Relaxed surfaces of HfO2 (Pbca)

Miller indices refer to the conventional cell with roughly a = 5.1 Å, b = 10.0 Å, c = 5.2 Å. A slab's termination, or an adsorbate's site, needn't be the most stable one. Unless it was free, the lattice is the bulk crystal's, which may come from another functional.

A (121) slab (32 Hf and 64 O atoms), relaxed in r2SCAN:
96
Lattice="7.279 0 0 -0.2351 12.3765 0 0 0 26.3119" pbc="T T F"
O 6.051 7.702 7.561
O 5.378 0.332 7.798
O 3.277 6.436 7.765
O 4.149 9.894 7.841
O 0.892 3.483 7.971
O 0.587 10.128 7.994
O 4.459 3.73 8.075
O 2.529 0.462 8.473
O 0.634 5.952 8.489
Hf 2.482 4.823 8.559
Hf 5.813 10.984 8.575
Hf 4.401 7.794 8.659
Hf 0.356 8.08 8.669
Hf 4.399 1.777 8.772
Hf 6.395 4.571 8.818
Hf 2.471 10.72 8.751
Hf 0.987 1.736 9.058
O 2.44 8.644 9.289
O 6.273 2.491 9.368
O 2.655 2.793 9.661
O 5.211 6.009 9.675
O 6.145 9.115 9.683
O 7.034 12.267 9.708
O 4.211 11.217 9.974
O 2.535 5.47 10.454
O 7.113 4.38 10.732
O 1.62 10.591 10.686
O 4.55 1.406 10.847
O 0.618 7.616 10.751
O 4.288 7.978 10.971
O 0.888 1.777 11.14
Hf 2.382 8.764 11.443
O 4.466 3.842 11.506
Hf 6.171 2.64 11.579
Hf 4.288 5.886 11.593
Hf 0.496 12.015 11.642
Hf 6.249 8.636 11.71
Hf 2.827 2.507 11.775
Hf 0.913 5.736 11.843
O 6.12 10.679 11.928
Hf 4.402 11.886 11.864
O 2.674 0.393 12.235
O 6.251 6.5 12.318
O 6.3 0.742 12.532
O 2.627 6.878 12.554
O 3.423 10.114 12.615
O 1.725 3.962 12.664
O 0.722 8.971 12.859
O 6.322 3.406 13.453
O 5.319 8.414 13.648
O 3.621 2.263 13.697
O 4.417 5.498 13.758
O 0.744 11.635 13.78
O 0.793 5.876 13.993
O 4.369 11.983 14.077
Hf 2.642 0.49 14.448
O 0.924 1.698 14.384
Hf 6.131 6.64 14.469
Hf 4.217 9.869 14.536
Hf 0.795 3.74 14.602
Hf 6.548 0.362 14.67
Hf 2.756 6.491 14.719
Hf 0.873 9.737 14.732
O 2.578 8.535 14.806
Hf 4.662 3.613 14.869
O 6.156 10.599 15.171
O 2.756 4.399 15.341
O 2.494 10.971 15.465
O 5.424 1.785 15.625
O 6.426 4.761 15.561
O -0.069 7.997 15.58
O 4.509 6.906 15.858
O 2.833 1.159 16.338
O 0.01 0.11 16.604
O 0.899 3.261 16.629
O 1.833 6.368 16.637
O 4.389 9.584 16.651
O 0.771 9.886 16.944
O 4.604 3.733 17.023
Hf 6.057 10.641 17.254
Hf 0.649 7.806 17.494
Hf 2.645 10.599 17.54
Hf 4.573 1.656 17.561
Hf 6.688 4.296 17.643
Hf 1.231 1.392 17.737
Hf 2.643 4.582 17.653
O 6.41 6.425 17.823
Hf 4.561 7.554 17.753
O 4.515 11.915 17.839
O 2.585 8.647 18.237
O 6.457 2.248 18.318
O 6.152 8.894 18.341
O 2.895 2.482 18.471
O 3.767 5.94 18.547
O 1.666 12.044 18.513
O 0.993 4.675 18.751

A (101) slab (24 Hf and 48 O atoms), relaxed in r2SCAN:
72
Lattice="7.279 0 0 0 10.0125 0 0 0 27.7436" pbc="T T F"
O 6.276 3.275 7.531
O 2.565 5 8.405
O 3.474 2.259 8.463
Hf 0.684 3.986 8.459
Hf 4.701 3.771 8.575
O 6.58 5.514 8.637
O 0.837 2.18 9.296
Hf 2.732 1.231 10.017
O 4.707 0.303 10.189
O 4.513 5.164 10.237
Hf 2.645 6.076 10.19
O 1.094 9.937 10.223
O 5.516 2.927 10.251
O 3.532 7.818 10.276
Hf 6.63 1.142 10.386
O 0.9 4.659 10.396
Hf 6.527 5.98 10.553
O 0.862 7.183 10.846
O 2.767 2.804 11.263
Hf 4.484 8.84 11.746
O 6.472 9.698 11.931
O 2.862 0.184 11.992
Hf 4.492 3.798 11.967
O 5.532 7.068 12.05
Hf 1.174 8.862 12.028
O 0.04 2.072 12.063
O 2.82 5.178 12.106
O 6.476 4.705 12.208
Hf 1.142 3.76 12.329
O 2.786 7.829 12.921
O 4.706 2.061 12.966
Hf 6.414 1.112 13.728
O 1.103 0.177 13.826
Hf 6.325 6.118 13.832
O 0.154 7.819 13.788
Hf 3.067 1.112 13.911
O 4.59 4.72 13.873
O 1.011 5.183 13.917
O 4.803 9.726 13.87
O 1.96 2.812 13.956
Hf 2.979 6.118 14.016
O 6.606 2.822 14.823
O 4.686 7.067 14.778
Hf 0.972 8.767 15.415
O 2.917 9.711 15.536
O 6.573 0.172 15.638
O 3.86 2.062 15.694
Hf 0.94 3.856 15.716
O 2.074 7.078 15.68
O 2.92 4.691 15.812
O 6.531 5.19 15.752
Hf 4.901 8.804 15.776
Hf 4.909 3.834 15.997
O 6.626 7.81 16.481
O 1.252 2.177 16.898
Hf 2.865 0.973 17.191
O 1.213 9.666 17.348
Hf 2.762 6.148 17.358
O 4.88 0.158 17.507
O 5.86 2.812 17.468
O 1.02 4.93 17.521
O 3.877 7.933 17.493
Hf 6.748 1.07 17.554
O 4.686 5.31 17.555
Hf 6.661 6.237 17.727
O 1.277 7.186 18.447
O 2.812 0.508 19.107
Hf 4.691 8.777 19.168
O 5.918 7.265 19.281
Hf 1.43 8.992 19.285
O 6.827 10.006 19.338
O 3.116 8.281 20.212

A (011) slab (24 Hf and 48 O atoms), relaxed in r2SCAN:
72
Lattice="5.0633 0 0 0 11.2959 0 0 0 28.1604" pbc="T T F"
O 0.513 0.953 7.382
O 2.422 6.342 7.512
Hf 1.393 7.928 8.068
Hf 4.3 2.218 8.167
O 2.567 9.606 8.158
O 0.119 4.036 8.303
O 0.1 9.602 8.27
O 2.698 3.597 8.473
O 4.686 7.23 8.728
Hf 3.703 5.42 8.767
Hf 1.292 11.13 8.853
O 3.061 0.941 9.076
Hf 3.868 9.06 9.734
O 0.344 1.803 9.857
O 2.089 7.811 9.903
Hf 1.351 3.639 10.044
O 0.014 5.232 10.52
O 2.565 5.309 10.534
O 0.053 10.614 10.599
O 2.568 10.471 10.781
Hf 3.753 0.899 11.101
O 3.103 2.851 11.054
Hf 1.223 6.753 11.446
O 4.512 7.909 11.38
O 0.64 3.436 12.124
Hf 3.838 4.494 12.143
Hf 1.237 10.343 12.439
O 1.902 8.416 12.549
O 2.485 0.772 12.759
O 5.031 0.848 12.847
O 2.519 6.006 12.969
O 5.042 6.069 13.1
O 4.421 9.748 13.326
Hf 3.778 7.805 13.359
Hf 1.284 2.33 13.688
O 3.184 3.363 13.71
Hf 3.78 0.091 14.472
O 1.879 10.354 14.451
O 0.642 3.969 14.834
Hf 1.285 5.912 14.801
O 0.021 7.648 15.06
O 2.544 7.711 15.192
O 0.032 1.573 15.313
O 2.578 1.649 15.402
O 3.161 5.301 15.611
Hf 3.827 3.374 15.721
Hf 1.225 9.223 16.017
O 4.423 10.281 16.036
Hf 3.84 6.964 16.714
O 0.551 5.808 16.781
Hf 1.311 1.522 17.059
O 1.961 10.866 17.107
O 2.496 3.246 17.38
O 5.01 3.103 17.561
O 2.498 8.408 17.627
O 5.049 8.485 17.641
Hf 3.713 10.078 18.116
O 4.719 0.618 18.304
O 2.975 5.906 18.257
Hf 1.195 4.657 18.427
O 2.002 1.48 19.084
Hf 3.771 2.587 19.308
O 0.377 6.487 19.433
Hf 1.361 8.297 19.394
O 2.365 10.12 19.688
O 4.963 4.115 19.891
O 4.944 9.681 19.858
Hf 0.763 0.203 19.993
O 2.496 4.111 20.002
Hf 3.67 5.789 20.092
O 2.641 7.375 20.648
O 4.551 1.468 20.779

A (121) slab (48 Hf and 96 O atoms), relaxed in r2SCAN with the first 48 atoms held:
144
Lattice="7.279 0 0 -0.2351 12.3765 0 0 0 32.1975" pbc="T T F"
O 6.322 3.42 13.386
O 3.616 2.244 13.647
O 4.41 5.488 13.73
O 5.307 8.418 13.667
O 0.756 11.637 13.784
O 0.787 5.869 13.986
O 4.379 11.998 14.067
O 0.922 1.706 14.388
Hf 2.644 0.486 14.454
Hf 6.133 6.654 14.482
Hf 0.765 3.734 14.566
Hf 4.254 9.902 14.594
Hf 6.547 0.336 14.661
Hf 2.757 6.504 14.688
Hf 4.668 3.584 14.773
Hf 0.878 9.752 14.8
O 2.6 8.532 14.867
O 6.187 10.617 15.188
O 2.735 4.37 15.269
O 6.391 4.75 15.525
O 2.531 10.978 15.471
O 5.494 1.82 15.588
O -0.094 7.994 15.607
O 4.479 6.818 15.869
O 2.8 1.282 16.328
O 0.094 0.106 16.59
O 1.785 6.28 16.61
O 0.888 3.35 16.673
O 4.513 9.499 16.727
O 4.544 3.73 16.928
O 0.857 9.859 17.01
O 4.444 11.944 17.331
Hf 2.611 4.516 17.425
Hf 6.166 10.724 17.397
Hf 4.522 1.596 17.509
Hf 0.732 7.764 17.537
Hf 6.514 4.366 17.631
Hf 2.79 10.574 17.604
Hf 1.146 1.446 17.715
Hf 4.635 7.614 17.743
O 6.357 6.394 17.809
O 2.665 8.479 18.13
O 6.492 2.231 18.212
O 6.288 8.839 18.413
O 2.869 2.612 18.467
O 1.737 12.058 18.531
O 3.663 5.856 18.55
O 0.957 4.68 18.812
O 6.052 7.708 7.576
O 5.379 0.32 7.794
O 3.276 6.441 7.768
O 4.149 9.887 7.843
O 0.886 3.485 7.956
O 0.587 10.122 8.003
O 4.456 3.729 8.06
O 2.528 0.455 8.46
O 0.633 5.955 8.491
Hf 2.479 4.827 8.554
Hf 5.817 10.973 8.58
Hf 4.393 1.771 8.749
Hf 4.4 7.795 8.671
Hf 0.356 8.083 8.687
Hf 6.391 4.573 8.802
Hf 2.476 10.71 8.758
Hf 0.983 1.729 9.034
O 6.269 2.486 9.344
O 2.442 8.644 9.305
O 2.649 2.789 9.636
O 5.21 6.007 9.671
O 6.147 9.117 9.702
O 7.034 12.26 9.704
O 4.211 11.202 9.979
O 2.53 5.469 10.452
O 7.107 4.378 10.714
O 1.625 10.591 10.7
O 4.54 1.392 10.821
O 0.621 7.625 10.771
O 4.289 7.976 10.984
O 0.885 1.773 11.117
Hf 6.161 2.623 11.533
O 4.456 3.833 11.481
Hf 2.388 8.775 11.475
Hf 4.288 5.885 11.586
Hf 0.497 12.013 11.643
Hf 2.814 2.502 11.743
Hf 6.255 8.642 11.739
Hf 0.902 5.735 11.833
O 6.125 10.684 11.938
Hf 4.398 11.878 11.867
O 2.668 0.39 12.236
O 6.249 6.505 12.322
O 6.3 0.747 12.526
O 1.713 3.953 12.649
O 2.621 6.88 12.557
O 3.445 10.111 12.646
O 0.728 8.975 12.904
O 6.316 11.502 19.294
O 5.566 4.147 19.548
O 4.658 1.22 19.64
O 3.599 10.366 19.551
O 0.979 7.353 19.671
O 1.031 1.595 19.875
O 4.611 7.71 19.961
Hf 2.646 8.598 20.331
O 0.919 9.792 20.26
Hf 6.377 2.365 20.364
Hf 4.465 5.598 20.454
Hf 0.789 11.835 20.459
Hf 2.991 2.215 20.611
Hf 6.547 8.463 20.554
O 2.823 4.267 20.716
Hf 1.118 5.477 20.664
Hf 4.656 11.702 20.723
O 6.394 6.327 21.081
O 2.99 0.124 21.214
O 6.658 0.475 21.426
O 2.739 6.708 21.377
O 0.172 3.722 21.483
O 5.419 9.886 21.497
O 4.749 2.631 21.745
O 2.833 9.274 22.219
O 2.069 2.093 22.526
O 0.01 8.216 22.493
O 0.897 11.36 22.495
O 4.63 5.311 22.562
O 1.01 5.614 22.854
O 4.602 11.832 22.892
Hf 6.296 6.371 23.163
Hf 0.888 3.527 23.395
Hf 2.887 6.329 23.449
Hf 4.568 9.767 23.439
Hf 6.923 0.017 23.511
Hf 2.88 0.305 23.526
Hf 4.8 3.273 23.643
Hf 1.227 9.503 23.618
O 6.646 2.145 23.707
O 4.751 7.645 23.738
O 2.823 4.371 24.137
O 6.393 4.615 24.242
O 6.457 10.354 24.194
O 4.003 1.659 24.43
O 1.9 7.78 24.403
O 2.895 10.589 24.354
O 1.227 0.392 24.622
